Relaxed structures: Ra2ZnTeO6

In Ra2ZnTeO6, every Te atom was replaced by S, Se or W. Each began in the structure of Ra2ZnTeO6, and the atoms and the lattice relaxed within its symmetry.

Ra2ZnTeO6 (Fm-3m), relaxed in LDA (our DFT code):
{"group": "Fm-3m", "cell": {"a": 8.148}, "sites": [["O", "24e", 0, 0, 0.2609], ["Ra", "8c", 0.25, 0.25, 0.25], ["Te", "4b", 0, 0, 0.5], ["Zn", "4a", 0, 0, 0]]}

Ra2ZnTeO6 (Fm-3m), relaxed in HISS (our DFT code):
{"group": "Fm-3m", "cell": {"a": 8.222}, "sites": [["O", "24e", 0, 0, 0.266], ["Ra", "8c", 0.25, 0.25, 0.25], ["Te", "4b", 0, 0, 0.5], ["Zn", "4a", 0, 0, 0]]}

Ra2ZnTeO6 (Fm-3m), relaxed in HSE06 (our DFT code):
{"group": "Fm-3m", "cell": {"a": 8.266}, "sites": [["O", "24e", 0, 0, 0.2652], ["Ra", "8c", 0.25, 0.25, 0.25], ["Te", "4b", 0, 0, 0.5], ["Zn", "4a", 0, 0, 0]]}

Ra2ZnSO6 (Fm-3m), relaxed in PBEsol (VASP):
{"group": "Fm-3m", "cell": {"a": 7.951}, "sites": [["O", "24e", 0, 0, 0.2816], ["Ra", "8c", 0.25, 0.25, 0.25], ["S", "4b", 0, 0, 0.5], ["Zn", "4a", 0, 0, 0]]}

Ra2ZnSO6 (Fm-3m), relaxed in LDA (our DFT code):
{"group": "Fm-3m", "cell": {"a": 7.859}, "sites": [["O", "24e", 0, 0, 0.281], ["Ra", "8c", 0.25, 0.25, 0.25], ["S", "4b", 0, 0, 0.5], ["Zn", "4a", 0, 0, 0]]}

Ra2ZnSO6 (Fm-3m), relaxed in HISS (our DFT code):
{"group": "Fm-3m", "cell": {"a": 7.926}, "sites": [["O", "24e", 0, 0, 0.2859], ["Ra", "8c", 0.25, 0.25, 0.25], ["S", "4b", 0, 0, 0.5], ["Zn", "4a", 0, 0, 0]]}

Ra2ZnSO6 (Fm-3m), relaxed in HSE06 (our DFT code):
{"group": "Fm-3m", "cell": {"a": 7.966}, "sites": [["O", "24e", 0, 0, 0.2848], ["Ra", "8c", 0.25, 0.25, 0.25], ["S", "4b", 0, 0, 0.5], ["Zn", "4a", 0, 0, 0]]}

Ra2ZnSeO6 (Fm-3m), relaxed in PBEsol (VASP):
{"group": "Fm-3m", "cell": {"a": 8.094}, "sites": [["O", "24e", 0, 0, 0.2694], ["Ra", "8c", 0.25, 0.25, 0.25], ["Se", "4b", 0, 0, 0.5], ["Zn", "4a", 0, 0, 0]]}

Ra2ZnSeO6 (Fm-3m), relaxed in LDA (our DFT code):
{"group": "Fm-3m", "cell": {"a": 7.995}, "sites": [["O", "24e", 0, 0, 0.269], ["Ra", "8c", 0.25, 0.25, 0.25], ["Se", "4b", 0, 0, 0.5], ["Zn", "4a", 0, 0, 0]]}

Ra2ZnSeO6 (Fm-3m), relaxed in HISS (our DFT code):
{"group": "Fm-3m", "cell": {"a": 8.061}, "sites": [["O", "24e", 0, 0, 0.2753], ["Ra", "8c", 0.25, 0.25, 0.25], ["Se", "4b", 0, 0, 0.5], ["Zn", "4a", 0, 0, 0]]}

Ra2ZnSeO6 (Fm-3m), relaxed in HSE06 (our DFT code):
{"group": "Fm-3m", "cell": {"a": 8.105}, "sites": [["O", "24e", 0, 0, 0.2741], ["Ra", "8c", 0.25, 0.25, 0.25], ["Se", "4b", 0, 0, 0.5], ["Zn", "4a", 0, 0, 0]]}

Ra2ZnWO6 (Fm-3m), relaxed in PBEsol (VASP):
{"group": "Fm-3m", "cell": {"a": 8.203}, "sites": [["O", "24e", 0, 0, 0.2635], ["Ra", "8c", 0.25, 0.25, 0.25], ["W", "4b", 0, 0, 0.5], ["Zn", "4a", 0, 0, 0]]}

Ra2ZnWO6 (Fm-3m), relaxed in LDA (our DFT code):
{"group": "Fm-3m", "cell": {"a": 8.11}, "sites": [["O", "24e", 0, 0, 0.2629], ["Ra", "8c", 0.25, 0.25, 0.25], ["W", "4b", 0, 0, 0.5], ["Zn", "4a", 0, 0, 0]]}

Ra2ZnWO6 (Fm-3m), relaxed in HISS (our DFT code):
{"group": "Fm-3m", "cell": {"a": 8.203}, "sites": [["O", "24e", 0, 0, 0.2663], ["Ra", "8c", 0.25, 0.25, 0.25], ["W", "4b", 0, 0, 0.5], ["Zn", "4a", 0, 0, 0]]}

Ra2ZnWO6 (Fm-3m), relaxed in HSE06 (our DFT code):
{"group": "Fm-3m", "cell": {"a": 8.235}, "sites": [["O", "24e", 0, 0, 0.266], ["Ra", "8c", 0.25, 0.25, 0.25], ["W", "4b", 0, 0, 0.5], ["Zn", "4a", 0, 0, 0]]}

Ra2ZnSeO6 (Fm-3m), held on the lattice of Ra2ZnTeO6, relaxed in r2SCAN (our DFT code):
{"group": "Fm-3m", "cell": {"a": 8.28}, "sites": [["O", "24e", 0, 0, 0.2738], ["Ra", "8c", 0.25, 0.25, 0.25], ["Se", "4b", 0, 0, 0.5], ["Zn", "4a", 0, 0, 0]]}

Ra2ZnSeO6 (Fm-3m), held on the lattice of Ra2ZnTeO6, relaxed in PBEsol (VASP):
{"group": "Fm-3m", "cell": {"a": 8.242}, "sites": [["O", "24e", 0, 0, 0.2713], ["Ra", "8c", 0.25, 0.25, 0.25], ["Se", "4b", 0, 0, 0.5], ["Zn", "4a", 0, 0, 0]]}

Ra2ZnSeO6 (Fm-3m), held on the lattice of Ra2ZnTeO6, relaxed in LDA (our DFT code):
{"group": "Fm-3m", "cell": {"a": 8.148}, "sites": [["O", "24e", 0, 0, 0.2709], ["Ra", "8c", 0.25, 0.25, 0.25], ["Se", "4b", 0, 0, 0.5], ["Zn", "4a", 0, 0, 0]]}

Ra2ZnSeO6 (Fm-3m), held on the lattice of Ra2ZnTeO6, relaxed in HISS (our DFT code):
{"group": "Fm-3m", "cell": {"a": 8.223}, "sites": [["O", "24e", 0, 0, 0.2777], ["Ra", "8c", 0.25, 0.25, 0.25], ["Se", "4b", 0, 0, 0.5], ["Zn", "4a", 0, 0, 0]]}

Ra2ZnSeO6 (Fm-3m), held on the lattice of Ra2ZnTeO6, relaxed in HSE06 (our DFT code):
{"group": "Fm-3m", "cell": {"a": 8.266}, "sites": [["O", "24e", 0, 0, 0.2765], ["Ra", "8c", 0.25, 0.25, 0.25], ["Se", "4b", 0, 0, 0.5], ["Zn", "4a", 0, 0, 0]]}
